Relaxed point defects in Ti7Sn3O20 (Cmmm)

Each is one defect in a periodic cell, named by the atoms that it adds and removes. Nearby atoms may have rearranged, and its site needn't be the most stable one. Unless it was free, the lattice is the bulk crystal's, which may come from another functional.

C in place of one O atom (CO79Sn12Ti28, charge +2), loosely relaxed in r2SCAN:
120
Lattice="6.5727 -6.5723 0 -6.5727 -6.5723 0 0 0 -15.1533" pbc="T T T"
O 1.279 -9.862 -15.139
O 2.04 -6.543 -15.132
O -1.267 -3.252 -15.136
O 1.275 -3.266 -15.125
Ti -3.285 -6.602 -13.755
Ti 3.367 -6.59 -13.754
O -0.032 -11.781 -13.731
Ti -0.032 -9.801 -13.726
O -3.312 -8.539 -13.687
O 3.293 -8.507 -13.72
O 0.048 -7.876 -13.742
O 0.003 -5.229 -13.696
O 3.326 -4.593 -13.711
O -3.211 -4.548 -13.698
Ti -0.028 -3.218 -13.673
O 0.043 -1.268 -13.66
O -4.468 -6.424 -12.264
O -1.978 -6.648 -12.248
Sn 0.051 -6.605 -12.163
O 2.081 -6.534 -12.156
Sn 0.073 -13.027 -12.142
O 1.233 -9.864 -12.137
O -1.261 -9.79 -12.092
Sn 3.298 -9.768 -12.14
O 4.602 -6.601 -12.069
O 1.251 -3.283 -12.107
Sn 3.28 -3.3 -12.141
O -1.207 -3.167 -12.065
Ti -3.096 -6.331 -10.777
Ti 0.042 -9.783 -10.651
Ti 3.23 -6.587 -10.697
O 0.04 -7.88 -10.554
O -0.051 -5.288 -10.595
O 3.318 -4.569 -10.568
O -3.284 -4.511 -10.561
Ti 0.052 -3.467 -10.601
O 0.057 -11.86 -10.479
O 3.243 -8.491 -10.54
O -3.62 -8.454 -10.323
O 0.719 -1.211 -10.279
C -4.551 -7.493 -10.023
O -1.33 -9.869 -9.159
O -1.949 -6.567 -9.201
O 1.958 -6.519 -9.168
O -1.286 -3.173 -9.193
O 1.315 -9.838 -9.143
O 4.559 -6.586 -9.11
O 1.321 -3.466 -9.099
Ti 3.278 -9.811 -9.028
Ti -0.024 -6.594 -9.005
Ti 6.34 -6.445 -8.969
Ti 3.314 -3.492 -8.97
Sn -3.443 -6.664 -7.708
O 0.029 -11.884 -7.557
Sn -0.007 -9.835 -7.566
O -3.293 -8.718 -7.569
O 3.27 -8.628 -7.561
O 0.003 -7.806 -7.573
O -0.047 -5.335 -7.564
O -3.312 -4.544 -7.632
Sn -0.009 -3.271 -7.559
O 0.037 -1.209 -7.579
Sn 3.17 -6.622 -7.526
O 3.312 -4.6 -7.496
O -2.049 -6.598 -6.091
O -1.319 -9.857 -5.994
O 1.312 -9.87 -5.992
Ti -3.284 -9.835 -6.003
O -4.642 -6.59 -5.97
Ti -0.094 -6.552 -6.028
O 4.577 -6.601 -6.01
Ti -3.28 -3.351 -6.043
O -1.332 -3.284 -6.004
O 1.301 -3.286 -5.969
Ti -0.052 -0.057 -5.988
O 1.906 -6.575 -5.946
O -0.029 -11.824 -4.598
O -3.28 -8.55 -4.579
O 3.282 -8.551 -4.619
O -0.057 -7.889 -4.605
Ti -3.303 -6.576 -4.603
O -0.067 -5.257 -4.595
O -3.276 -4.61 -4.594
O 3.289 -4.622 -4.579
O -0.032 -1.321 -4.574
Ti 0.003 -9.861 -4.527
Ti 3.28 -6.579 -4.511
Ti 0.006 -3.299 -4.495
Sn -0.005 -13.117 -3.006
O -1.239 -9.855 -2.996
O 1.234 -9.848 -3.016
Sn 3.284 -9.834 -3.027
O -4.53 -6.563 -3.029
O -2.052 -6.572 -3.022
Sn -0.007 -6.585 -3.02
O 2.038 -6.579 -3.008
O 4.518 -6.574 -3.002
O -1.241 -3.274 -2.989
O 1.231 -3.287 -3.012
Sn 3.284 -3.302 -3.008
Ti -3.273 -6.604 -1.561
Ti -0.016 -9.81 -1.498
Ti 3.26 -6.62 -1.488
O 0.022 -5.242 -1.451
Ti -0.02 -3.243 -1.462
O 0.005 -11.81 -1.427
O -3.299 -8.536 -1.44
O 3.281 -8.534 -1.437
O 0.023 -7.873 -1.43
O -3.284 -4.583 -1.448
O 3.278 -4.594 -1.422
O 0.016 -1.297 -1.431
O -1.288 -9.821 -0.002
O 4.596 -6.573 -0.015
Ti -6.524 -6.523 -0.002
O -4.56 -6.544 -0.021
O -1.978 -6.549 -0.045
Ti -0.027 -6.481 -0.005
Ti -3.329 -3.359 0
Ti 3.244 -3.326 -0.002

C in place of one O atom (CO79Sn12Ti28, charge +4), loosely relaxed in r2SCAN:
120
Lattice="6.5727 -6.5723 0 -6.5727 -6.5723 0 0 0 -15.1533" pbc="T T T"
Ti -3.228 -9.813 -15.152
Ti 6.522 -6.59 -15.152
O 1.288 -9.873 -15.148
O 2.033 -6.584 -15.134
Ti -3.233 -3.264 -15.148
O -1.29 -3.312 -15.149
O 1.272 -3.289 -15.138
Ti 3.294 -6.557 -13.763
Ti -3.359 -6.543 -13.782
Ti -0.01 -3.311 -13.751
O 0.04 -11.862 -13.66
Ti 0.074 -9.899 -13.747
O -3.264 -8.554 -13.709
O 3.314 -8.536 -13.702
O 0.006 -7.899 -13.702
O 0.022 -5.261 -13.715
O -3.312 -4.594 -13.663
O 3.287 -4.615 -13.711
O -0.017 -1.345 -13.713
O -4.458 -6.659 -12.166
O -1.965 -6.552 -12.177
Sn 0.088 -6.556 -12.154
O -1.285 -9.897 -12.129
O 1.196 -9.817 -12.129
Sn 3.225 -9.815 -12.126
Sn -6.486 -6.654 -12.131
O 2.105 -6.6 -12.14
O 1.207 -3.273 -12.142
Sn 3.234 -3.315 -12.149
O 4.62 -6.549 -12.037
O -1.3 -3.322 -12.049
Ti -3.065 -6.721 -10.79
Ti -0.169 -9.696 -10.729
Ti 3.311 -6.522 -10.703
Ti 0.016 -3.35 -10.692
O -3.294 -8.557 -10.554
O 0.014 -5.264 -10.558
O 3.276 -4.609 -10.554
O 3.246 -8.593 -10.501
O -0.005 -7.866 -10.549
O 0.122 -1.266 -10.471
O 0.443 -11.786 -10.441
O -3.742 -4.785 -10.442
C -4.93 -4.987 -9.707
O -1.267 -9.901 -9.188
O -2.056 -6.53 -9.2
O 1.42 -10.277 -9.146
O 4.587 -6.583 -9.129
O 1.969 -6.548 -9.145
O -1.279 -3.273 -9.142
O 1.322 -3.332 -9.146
Ti 6.409 -6.678 -8.981
Ti 0.077 -6.54 -9.021
Ti 3.22 -3.299 -9.038
Ti -3.11 -3.117 -8.956
O -3.337 -8.568 -7.638
O 3.248 -8.567 -7.563
O 0.032 -7.854 -7.635
Sn -3.305 -6.504 -7.59
O -0.026 -5.352 -7.568
O 3.316 -4.491 -7.569
O 0.087 -1.259 -7.586
O -0.069 -11.938 -7.549
Sn -0.06 -9.9 -7.542
Sn 3.239 -6.517 -7.538
O -3.188 -4.473 -7.548
Sn 0.042 -3.31 -7.542
Ti -0.007 -13.106 -5.989
O 1.303 -9.888 -6.014
Ti -3.302 -9.835 -6.021
O -1.338 -9.834 -5.975
O -1.987 -6.597 -6.018
Ti -0.004 -6.591 -6.016
O 1.94 -6.563 -5.981
O 4.59 -6.593 -5.999
O -4.61 -6.533 -6.017
Ti -3.307 -3.336 -5.98
O -1.309 -3.252 -5.999
O 1.334 -3.295 -5.98
O -0.014 -11.836 -4.586
O -3.296 -8.535 -4.585
O 3.273 -8.538 -4.588
O -0.009 -7.898 -4.593
Ti -3.266 -6.604 -4.551
O -0.032 -5.267 -4.617
O -3.276 -4.598 -4.586
O 3.293 -4.599 -4.616
O 0.005 -1.321 -4.592
Ti -0.002 -9.847 -4.51
Ti 3.309 -6.584 -4.514
Ti -0.046 -3.275 -4.516
O -1.237 -9.868 -3.005
O 1.237 -9.864 -3.018
Sn 3.288 -9.844 -2.998
O -4.524 -6.571 -3.021
O -2.049 -6.574 -3.024
Sn 0.001 -6.563 -3.017
O 2.044 -6.566 -3.009
O 4.519 -6.576 -3.009
O -1.235 -3.29 -3.006
O 1.237 -3.305 -3.011
Sn 3.284 -3.31 -3.017
Sn -0.002 -0.022 -2.999
Ti -0.002 -9.875 -1.506
Ti -3.296 -6.557 -1.546
Ti 3.245 -6.543 -1.506
Ti 0.054 -3.318 -1.503
O 0.007 -11.839 -1.429
O -3.285 -8.549 -1.444
O 3.285 -8.541 -1.417
O 0.008 -7.896 -1.443
O 0.01 -5.269 -1.429
O -3.288 -4.605 -1.428
O 3.283 -4.607 -1.43
O 0.004 -1.332 -1.42
O -1.269 -9.876 0
O -4.569 -6.577 -0.016
O -2.001 -6.575 -0.009
Ti -0.075 -6.62 0
O 4.586 -6.564 -0.002

C in place of one O atom (CO79Sn12Ti28, charge -1, atomic moments summing to 0.6 μB), loosely relaxed in r2SCAN:
120
Lattice="6.5727 -6.5723 0 -6.5727 -6.5723 0 0 0 -15.1533" pbc="T T T"
O -0.001 -11.827 -13.723
Ti 0.002 -9.849 -13.673
O -3.295 -8.542 -13.713
O 3.292 -8.542 -13.713
O -0.001 -7.881 -13.716
Ti -3.282 -6.572 -13.681
Ti 3.289 -6.572 -13.681
O -0.002 -5.264 -13.718
O -3.289 -4.599 -13.718
O 3.287 -4.599 -13.718
Ti 0.002 -3.288 -13.682
O -0.001 -1.312 -13.717
O -1.242 -9.846 -12.166
O 1.241 -9.846 -12.167
O -4.521 -6.558 -12.158
O -2.05 -6.573 -12.151
O 4.521 -6.558 -12.16
O -1.242 -3.316 -12.164
O 1.242 -3.316 -12.167
Sn -0.001 -13.132 -12.133
Sn -0.001 -6.57 -12.127
O 2.048 -6.573 -12.149
Sn -3.288 -3.288 -12.128
Sn 3.287 -3.288 -12.128
O 0 -11.813 -10.585
Ti -0.004 -9.891 -10.627
O -3.317 -8.535 -10.568
O 3.318 -8.534 -10.568
O 0 -7.876 -10.56
Ti -3.297 -6.568 -10.638
Ti 3.286 -6.569 -10.639
O 0.001 -5.259 -10.554
O -3.291 -4.609 -10.557
O 3.292 -4.608 -10.557
Ti -0.003 -3.265 -10.645
O 0.002 -1.362 -10.644
O -1.338 -9.794 -9.212
O 1.339 -9.792 -9.213
O -4.599 -6.587 -9.162
O -1.974 -6.573 -9.159
O 1.977 -6.573 -9.162
O 4.599 -6.586 -9.158
O -1.315 -3.294 -9.165
O 1.317 -3.294 -9.164
Ti -3.285 -9.847 -9.096
Ti 3.28 -9.847 -9.095
Ti -0.004 -6.576 -9.118
Ti -0.007 -0.043 -9.066
C 0.004 -11.878 -7.572
Sn 0.001 -9.821 -7.577
O -3.289 -8.621 -7.578
O 3.289 -8.621 -7.578
O 0.001 -7.811 -7.576
Sn -3.288 -6.566 -7.578
Sn 3.283 -6.566 -7.578
O 0.001 -5.357 -7.578
O -3.31 -4.516 -7.577
O 3.309 -4.515 -7.577
Sn 0.001 -3.333 -7.578
O -0.001 -1.294 -7.581
Ti -3.281 -9.848 -6.06
Ti 3.283 -9.848 -6.059
Ti -0.013 -0.06 -6.092
O -4.598 -6.589 -5.992
O -1.974 -6.573 -5.996
Ti -0.009 -6.584 -6.035
O 1.978 -6.573 -5.992
O 4.599 -6.588 -5.997
O -1.315 -3.292 -5.991
O 1.315 -3.292 -5.99
O -1.339 -9.792 -5.942
O 1.339 -9.792 -5.94
O -0.001 -11.815 -4.568
O -3.317 -8.534 -4.585
O 3.317 -8.534 -4.586
O 0 -7.875 -4.595
O 0 -5.256 -4.6
O -3.291 -4.608 -4.598
O 3.292 -4.608 -4.598
Ti 0.001 -9.902 -4.526
Ti -3.304 -6.57 -4.517
Ti 3.281 -6.569 -4.514
Ti 0.001 -3.27 -4.51
O 0.003 -1.36 -4.509
Sn -0.002 -13.133 -3.019
O -1.241 -9.846 -2.987
O 1.241 -9.847 -2.988
O -4.522 -6.557 -2.998
O -2.05 -6.573 -3.002
Sn -0.001 -6.569 -3.027
O 2.048 -6.573 -3.007
O 4.52 -6.558 -2.993
Sn -3.287 -3.288 -3.025
O -1.242 -3.314 -2.989
O 1.242 -3.316 -2.989
Sn 3.287 -3.289 -3.025
Ti 0 -9.849 -1.481
Ti -3.278 -6.572 -1.476
Ti 3.293 -6.572 -1.471
Ti 0 -3.288 -1.472
O -0.001 -11.827 -1.431
O -3.295 -8.541 -1.441
O 3.292 -8.542 -1.441
O -0.001 -7.881 -1.439
O -0.001 -5.264 -1.436
O -3.289 -4.599 -1.436
O 3.287 -4.599 -1.436
O -0.001 -1.313 -1.435
Ti -3.275 -9.857 -0.001
Ti 3.28 -9.857 -0.001
O -1.288 -9.849 -0.001
O 1.285 -9.85 0
Ti -6.558 -6.573 0
O -4.57 -6.572 0
O -2.006 -6.572 -0.001
Ti 0.009 -6.569 0
O 2.003 -6.571 0
O 4.565 -6.572 -0.001
O -1.284 -3.289 -0.001
O 1.281 -3.289 0

C in place of one O atom (CO79Sn12Ti28, charge +1, atomic moments summing to 0.7 μB), loosely relaxed in r2SCAN:
120
Lattice="6.5727 -6.5723 0 -6.5727 -6.5723 0 0 0 -15.1533" pbc="T T T"
Ti 3.251 -3.331 -15.151
Ti -3.365 -6.59 -13.779
O 0.006 -11.833 -13.724
Ti -0.033 -9.838 -13.685
O -3.303 -8.535 -13.714
O 3.291 -8.541 -13.715
O 0.024 -7.891 -13.732
Ti 3.339 -6.6 -13.717
O 0.008 -5.266 -13.721
O -3.278 -4.597 -13.715
O 3.296 -4.598 -13.708
Ti -0.031 -3.254 -13.689
O 0.022 -1.307 -13.709
O 1.232 -9.875 -12.151
O -1.25 -9.845 -12.167
O -1.991 -6.576 -12.22
Sn 0.054 -6.591 -12.153
O 2.066 -6.57 -12.157
O 4.538 -6.574 -12.152
O -4.479 -6.533 -12.151
O -1.242 -3.293 -12.152
O 1.24 -3.337 -12.156
Sn 3.277 -9.856 -12.128
Sn -3.295 -9.834 -12.123
Sn -6.532 -6.556 -12.134
Ti -3.091 -6.548 -10.807
Ti 3.263 -6.559 -10.705
Ti 0.027 -3.395 -10.66
O -0.064 -11.86 -10.556
Ti 0.001 -9.992 -10.642
O 3.327 -8.517 -10.573
O -0.075 -7.883 -10.573
O -0.053 -5.286 -10.565
O 3.293 -4.595 -10.556
O 0.106 -1.352 -10.631
O -3.335 -8.478 -10.544
O -3.273 -4.627 -10.548
O 1.365 -9.775 -9.267
O -2.093 -6.58 -9.152
O 1.917 -6.58 -9.187
O 1.311 -3.311 -9.168
O -1.292 -3.217 -9.171
Ti -3.26 -9.851 -9.085
O -1.312 -9.868 -9.149
Ti 3.307 -9.834 -9.09
Ti 0 -6.707 -9.103
O 4.508 -6.571 -9.12
Ti -0.272 -0.381 -9.074
O -5.074 -6.013 -8.575
C 0.526 -12.056 -7.818
Sn 0.104 -9.911 -7.597
O -3.327 -8.578 -7.59
O 3.271 -8.593 -7.576
O -0.001 -7.859 -7.582
Sn 3.178 -6.54 -7.566
O -0.043 -5.409 -7.589
O -3.227 -4.471 -7.563
O 3.256 -4.494 -7.592
Sn 0.024 -3.398 -7.566
Sn -3.253 -6.524 -7.514
O -0.074 -1.367 -7.514
Ti -3.243 -9.811 -6.056
O 4.602 -6.495 -6.062
O -1.282 -9.914 -6.039
O -4.589 -6.573 -5.952
O -1.955 -6.573 -5.962
Ti -0.017 -6.579 -6.039
O 1.949 -6.572 -5.965
Ti 6.51 -6.599 -6.025
O -1.297 -3.325 -5.98
O 1.335 -3.325 -5.984
Ti -3.214 -3.228 -6.05
O 1.359 -9.817 -5.922
O -0.006 -11.842 -4.6
O -3.265 -8.539 -4.609
O 3.35 -8.505 -4.599
O -0.022 -7.906 -4.593
O 0.009 -5.274 -4.594
O -3.276 -4.594 -4.589
O 3.309 -4.598 -4.601
O 0.007 -1.341 -4.596
Ti 0.04 -9.856 -4.531
Ti -3.343 -6.522 -4.508
Ti 3.301 -6.53 -4.496
Ti 0.05 -3.308 -4.499
O -1.232 -9.858 -2.992
O 1.251 -9.853 -3.006
Sn -3.274 -9.845 -3.023
Sn 3.302 -9.838 -3.026
O -4.524 -6.576 -3.001
O -2.041 -6.577 -2.999
Sn 0 -6.589 -3.025
O 2.053 -6.572 -3.02
O 4.528 -6.559 -3.009
O -1.224 -3.293 -3.003
O 1.255 -3.291 -3.006
Sn 0.001 -0.011 -3.02
Ti -0.024 -9.836 -1.494
Ti -3.226 -6.598 -1.513
Ti 3.262 -6.591 -1.483
O 0.009 -5.269 -1.45
O -3.277 -4.599 -1.45
Ti -0.017 -3.275 -1.462
O 0.004 -11.836 -1.442
O -3.283 -8.539 -1.437
O 3.294 -8.533 -1.44
O 0.013 -7.889 -1.44
O 3.288 -4.6 -1.445
O 0.001 -1.318 -1.441
Ti -0.017 -13.113 -0.017
O -1.283 -9.859 -0.003
O 1.292 -9.867 -0.003
Ti 3.215 -9.902 -0.005
O -4.577 -6.564 -0.024
O -2.003 -6.569 -0.008
O 2.02 -6.563 -0.006
O 4.578 -6.571 -0.009
Ti 0.005 -6.533 0.002
O -1.269 -3.289 -0.004
O 1.283 -3.294 0

C in place of one O atom (CO79Sn12Ti28, charge +3, atomic moments summing to 0.8 μB), loosely relaxed in r2SCAN:
120
Lattice="6.5727 -6.5723 0 -6.5727 -6.5723 0 0 0 -15.1533" pbc="T T T"
Ti -3.339 -3.364 -15.151
O 1.275 -9.857 -15.143
O 2.034 -6.549 -15.139
O -1.272 -3.252 -15.137
O 1.273 -3.266 -15.129
Ti 3.345 -6.602 -13.762
O -0.03 -11.781 -13.743
Ti -0.04 -9.796 -13.73
O -3.314 -8.544 -13.682
O 3.287 -8.512 -13.718
O 0.039 -7.876 -13.736
Ti -3.312 -6.617 -13.747
O -0.005 -5.235 -13.697
O -3.228 -4.56 -13.698
O 3.324 -4.606 -13.719
Ti -0.028 -3.213 -13.68
O 0.045 -1.271 -13.658
Sn 0.071 -13.017 -12.162
O -1.988 -6.637 -12.219
Sn 0.049 -6.602 -12.162
O 2.08 -6.531 -12.152
O -4.469 -6.443 -12.224
Sn 3.269 -3.323 -12.151
O 1.225 -9.865 -12.134
O -1.272 -9.797 -12.092
Sn 3.287 -9.781 -12.143
O 4.601 -6.606 -12.069
O 1.239 -3.312 -12.113
O -1.218 -3.174 -12.07
Ti -3.08 -6.335 -10.755
Ti 0.027 -9.781 -10.657
Ti 3.255 -6.583 -10.716
O -0.076 -5.299 -10.581
O 3.315 -4.572 -10.557
O -3.28 -4.524 -10.558
Ti 0.028 -3.469 -10.612
O 0.05 -11.872 -10.487
O 3.239 -8.496 -10.541
O 0.022 -7.875 -10.549
O -3.659 -8.44 -10.389
O 0.689 -1.249 -10.307
C -4.606 -7.559 -10.007
O -1.341 -9.856 -9.162
O -2.006 -6.582 -9.174
O 1.955 -6.526 -9.152
O -1.295 -3.172 -9.194
O 1.308 -9.837 -9.15
O 4.554 -6.589 -9.114
O 1.321 -3.465 -9.109
Ti 3.261 -9.798 -9.037
Ti 0.033 -6.59 -9.005
Ti 6.336 -6.444 -8.98
Ti 3.302 -3.475 -8.969
O 0.035 -11.882 -7.577
Sn -0.013 -9.83 -7.57
O -3.32 -8.67 -7.58
O 3.268 -8.634 -7.564
O -0.003 -7.799 -7.574
Sn -3.277 -6.633 -7.586
O -0.056 -5.335 -7.571
O -3.321 -4.565 -7.641
Sn -0.011 -3.269 -7.566
O 0.058 -1.204 -7.599
Sn 3.199 -6.613 -7.526
O 3.317 -4.581 -7.509
O 1.31 -9.865 -6
Ti -3.285 -9.825 -5.992
O -1.328 -9.843 -6
O -4.6 -6.583 -6.016
O -1.99 -6.591 -6.009
O 1.931 -6.567 -5.959
O 4.597 -6.599 -6.015
Ti -0.034 -6.544 -6.014
Ti -3.279 -3.33 -6.032
O -1.335 -3.281 -6.009
O 1.301 -3.289 -5.979
Ti -0.026 -0.053 -6.003
O -0.005 -11.826 -4.615
O -3.294 -8.544 -4.58
O 3.281 -8.549 -4.621
O -0.023 -7.887 -4.601
O -0.035 -5.25 -4.586
O -3.284 -4.608 -4.596
O 3.29 -4.614 -4.591
O -0.002 -1.31 -4.589
Ti 0.012 -9.855 -4.529
Ti -3.306 -6.565 -4.54
Ti 3.297 -6.574 -4.505
Ti 0.014 -3.297 -4.497
Sn -0.002 -13.111 -3.014
O -1.242 -9.856 -3.006
O 1.232 -9.848 -3.017
Sn 3.281 -9.837 -3.022
O -4.525 -6.56 -3.024
O -2.049 -6.573 -3.017
Sn 0 -6.583 -3.016
O 2.047 -6.576 -3.014
O 4.524 -6.572 -3.011
O -1.243 -3.267 -2.998
O 1.231 -3.284 -3.012
Sn 3.282 -3.302 -3.006
Ti -0.026 -9.801 -1.499
Ti -3.262 -6.609 -1.527
Ti 3.257 -6.626 -1.492
Ti -0.033 -3.237 -1.466
O 0.004 -11.811 -1.43
O -3.298 -8.537 -1.438
O 3.28 -8.534 -1.438
O 0.017 -7.872 -1.431
O 0.014 -5.242 -1.449
O -3.283 -4.588 -1.446
O 3.279 -4.599 -1.425
O 0.016 -1.294 -1.44
Ti 0.024 -13.094 -0.016
O -1.293 -9.82 -0.004
O -4.561 -6.552 -0.013
O -1.989 -6.557 -0.03
O 4.593 -6.582 -0.014
Ti -0.031 -6.474 -0.002
Ti 3.237 -3.335 -0.005

Co in place of one Sn atom (CoO80Sn11Ti28, charge -1), loosely relaxed in r2SCAN:
120
Lattice="6.5727 -6.5723 0 -6.5727 -6.5723 0 0 0 -15.1533" pbc="T T T"
O -4.585 -6.572 -15.15
O -1.28 -9.878 -15.136
O 1.279 -9.878 -15.135
O -2.022 -6.572 -15.145
O 2.022 -6.573 -15.145
O 4.585 -6.572 -15.149
Ti -3.29 -3.299 -15.149
O -1.279 -3.271 -15.136
O 1.279 -3.271 -15.136
Ti 3.283 -3.302 -15.149
Ti -0.002 -13.141 -14.98
Ti -0.003 -9.855 -13.671
O -3.297 -8.546 -13.711
O 3.298 -8.548 -13.71
O -0.001 -7.89 -13.701
O -0.001 -5.256 -13.702
O -3.296 -4.6 -13.709
O 3.297 -4.599 -13.708
Ti -0.003 -3.283 -13.672
O 0 -11.87 -13.605
Ti -3.367 -6.581 -13.639
Ti 3.375 -6.581 -13.64
O -0.001 -1.276 -13.607
Sn -3.285 -9.857 -12.121
O -1.244 -9.837 -12.147
O 1.245 -9.837 -12.147
O -4.623 -6.573 -12.147
O -2.089 -6.573 -12.149
Sn 0.001 -6.573 -12.126
O 2.089 -6.573 -12.149
O 4.623 -6.574 -12.146
Sn -3.286 -3.286 -12.121
O -1.243 -3.309 -12.147
O 1.244 -3.308 -12.147
Co -0.002 -0.002 -12.135
O 0 -11.871 -10.673
Ti 0.005 -9.867 -10.659
Ti -3.356 -6.572 -10.666
Ti 3.344 -6.572 -10.661
Ti 0.005 -3.268 -10.658
O 0 -1.275 -10.671
O -3.295 -8.538 -10.554
O 3.295 -8.54 -10.555
O 0 -7.9 -10.568
O 0 -5.247 -10.568
O -3.295 -4.607 -10.556
O 3.295 -4.605 -10.556
Ti -0.002 -13.138 -9.283
O -1.311 -9.883 -9.177
O 1.311 -9.884 -9.178
O -4.609 -6.573 -9.163
O -1.973 -6.572 -9.175
O 1.977 -6.573 -9.178
O 4.609 -6.573 -9.162
O -1.311 -3.264 -9.177
O 1.311 -3.263 -9.178
Ti -3.283 -9.858 -9.097
Ti -0.006 -6.567 -9.091
Ti -3.282 -3.285 -9.097
O 0 -11.909 -7.601
Sn 0.001 -9.868 -7.585
O -3.278 -8.626 -7.586
O 3.278 -8.626 -7.587
O 0.001 -7.814 -7.589
Sn -3.273 -6.574 -7.589
Sn 3.272 -6.574 -7.589
O 0.001 -5.333 -7.589
O -3.278 -4.521 -7.587
O 3.278 -4.521 -7.587
Sn 0.001 -3.281 -7.586
O 0 -1.241 -7.598
Ti 0.008 -0.009 -6.163
Ti -3.286 -3.29 -6.07
Ti 3.287 -3.29 -6.07
O -1.318 -9.863 -6.001
O 1.319 -9.864 -6.001
O -4.598 -6.573 -6.007
O -1.97 -6.574 -5.997
Ti 0.005 -6.582 -6.048
O 1.97 -6.574 -5.998
O 4.596 -6.573 -6.005
O -1.318 -3.285 -6.001
O 1.318 -3.284 -6
O 0 -11.826 -4.594
O -3.286 -8.541 -4.603
O 3.287 -8.543 -4.603
O 0 -7.895 -4.604
O 0 -5.253 -4.603
O -3.286 -4.604 -4.603
O 3.287 -4.604 -4.603
O 0 -1.322 -4.597
Ti 0 -9.904 -4.52
Ti -3.306 -6.575 -4.511
Ti 3.323 -6.575 -4.515
Ti 0 -3.255 -4.52
O -1.238 -9.861 -3.005
O 1.238 -9.862 -3.005
O -4.52 -6.573 -3.011
O -2.049 -6.574 -3.001
Sn 0.003 -6.574 -3.028
O 2.051 -6.574 -2.999
O 4.522 -6.574 -3.011
Sn -3.286 -3.286 -3.03
O -1.238 -3.285 -3.004
O 1.238 -3.285 -3.004
Sn 3.286 -3.288 -3.03
Sn 0 -0.003 -3.011
Ti 0 -9.924 -1.474
Ti 0 -3.219 -1.474
O 0.001 -11.827 -1.428
O 3.284 -8.55 -1.438
O -3.284 -8.549 -1.439
O 0 -7.887 -1.428
Ti -3.258 -6.582 -1.446
Ti 3.247 -6.582 -1.448
O 0 -5.261 -1.428
O -3.284 -4.596 -1.439
O 3.284 -4.595 -1.439
O 0.001 -1.321 -1.428
Ti -0.003 -6.569 -0.026

Co in place of one Sn atom (CoO80Sn11Ti28, charge +1, atomic moments summing to 1.8 μB), loosely relaxed in r2SCAN:
120
Lattice="6.5727 -6.5723 0 -6.5727 -6.5723 0 0 0 -15.1533" pbc="T T T"
O -1.274 -9.896 -15.124
O 1.275 -9.895 -15.124
O -4.595 -6.572 -15.146
O -2.022 -6.573 -15.141
O 2.022 -6.573 -15.141
O 4.597 -6.572 -15.144
Ti -3.291 -3.306 -15.146
O -1.274 -3.253 -15.123
O 1.275 -3.253 -15.123
Ti 3.283 -3.306 -15.146
Ti -0.006 -13.134 -15.031
Ti -0.003 -9.838 -13.674
O -3.29 -8.544 -13.71
O 3.29 -8.544 -13.71
O 0 -7.893 -13.698
Ti -3.339 -6.585 -13.685
Ti 3.339 -6.585 -13.682
O 0 -5.254 -13.698
O -3.289 -4.601 -13.709
O 3.29 -4.601 -13.709
Ti -0.003 -3.299 -13.676
O -0.001 -11.909 -13.543
O 0 -1.238 -13.543
O -2.094 -6.573 -12.151
O 2.093 -6.573 -12.151
Sn -3.285 -9.858 -12.124
O -1.242 -9.848 -12.143
O 1.244 -9.849 -12.143
O -4.631 -6.574 -12.144
Sn -0.001 -6.573 -12.134
O 4.631 -6.574 -12.145
Sn -3.285 -3.286 -12.125
O -1.243 -3.297 -12.142
O 1.244 -3.297 -12.142
Co -0.004 -0.003 -12.103
O -0.001 -11.927 -10.739
Ti 0.004 -9.798 -10.669
Ti -3.325 -6.571 -10.673
Ti 3.314 -6.571 -10.667
Ti 0.004 -3.346 -10.67
O -0.001 -1.223 -10.74
O -3.283 -8.537 -10.552
O 3.284 -8.538 -10.553
O 0.001 -7.89 -10.572
O 0.001 -5.257 -10.572
O -3.284 -4.609 -10.553
O 3.285 -4.608 -10.553
O -1.3 -9.914 -9.193
O 1.301 -9.915 -9.193
O -4.633 -6.573 -9.181
O -1.974 -6.573 -9.18
O 1.977 -6.573 -9.182
O 4.634 -6.573 -9.181
O -1.3 -3.233 -9.193
O 1.301 -3.232 -9.194
Ti -0.002 -13.136 -9.111
Ti -3.282 -9.857 -9.1
Ti -0.006 -6.57 -9.054
Ti -3.283 -3.285 -9.1
O 0 -11.916 -7.602
Sn 0.001 -9.865 -7.589
O -3.271 -8.624 -7.593
O 3.272 -8.624 -7.594
O 0.001 -7.814 -7.592
Sn -3.277 -6.573 -7.594
Sn 3.278 -6.573 -7.593
O 0.001 -5.333 -7.593
O -3.271 -4.522 -7.594
O 3.272 -4.522 -7.593
Sn 0.001 -3.282 -7.589
O 0 -1.23 -7.602
Ti -3.286 -3.288 -6.068
Ti 3.287 -3.289 -6.068
Ti 0.008 -0.01 -6.073
O -1.314 -9.868 -6.004
O 1.315 -9.868 -6.004
O -4.602 -6.573 -6.013
O -1.969 -6.573 -6.001
Ti 0.007 -6.58 -6.035
O 1.968 -6.573 -6.002
O 4.602 -6.573 -6.011
O -1.314 -3.279 -6.005
O 1.314 -3.278 -6.004
O 0 -11.832 -4.595
O -3.285 -8.54 -4.606
O 3.286 -8.54 -4.606
O 0 -7.893 -4.601
O 0 -5.255 -4.601
O -3.285 -4.605 -4.606
O 3.285 -4.605 -4.606
O 0 -1.315 -4.595
Ti 0.001 -9.883 -4.525
Ti -3.29 -6.574 -4.526
Ti 3.31 -6.574 -4.527
Ti 0.001 -3.277 -4.525
O -1.235 -9.868 -3.002
O 1.236 -9.868 -3.002
O -4.523 -6.574 -3.006
O -2.048 -6.574 -3.004
Sn 0.001 -6.575 -3.022
O 2.049 -6.574 -3.003
O 4.525 -6.574 -3.007
Sn -3.286 -3.286 -3.03
O -1.235 -3.279 -3.003
O 1.235 -3.278 -3.002
Sn 3.286 -3.286 -3.03
Sn 0.001 -0.002 -3
Ti -0.001 -9.905 -1.479
Ti -3.274 -6.586 -1.479
Ti 3.259 -6.585 -1.479
Ti -0.001 -3.232 -1.479
O 0.001 -11.835 -1.408
O -3.277 -8.547 -1.436
O 3.278 -8.547 -1.436
O 0 -7.89 -1.422
O 0 -5.258 -1.424
O -3.277 -4.598 -1.437
O 3.278 -4.598 -1.437
O 0.001 -1.312 -1.408
Ti -0.007 -6.566 -0.025
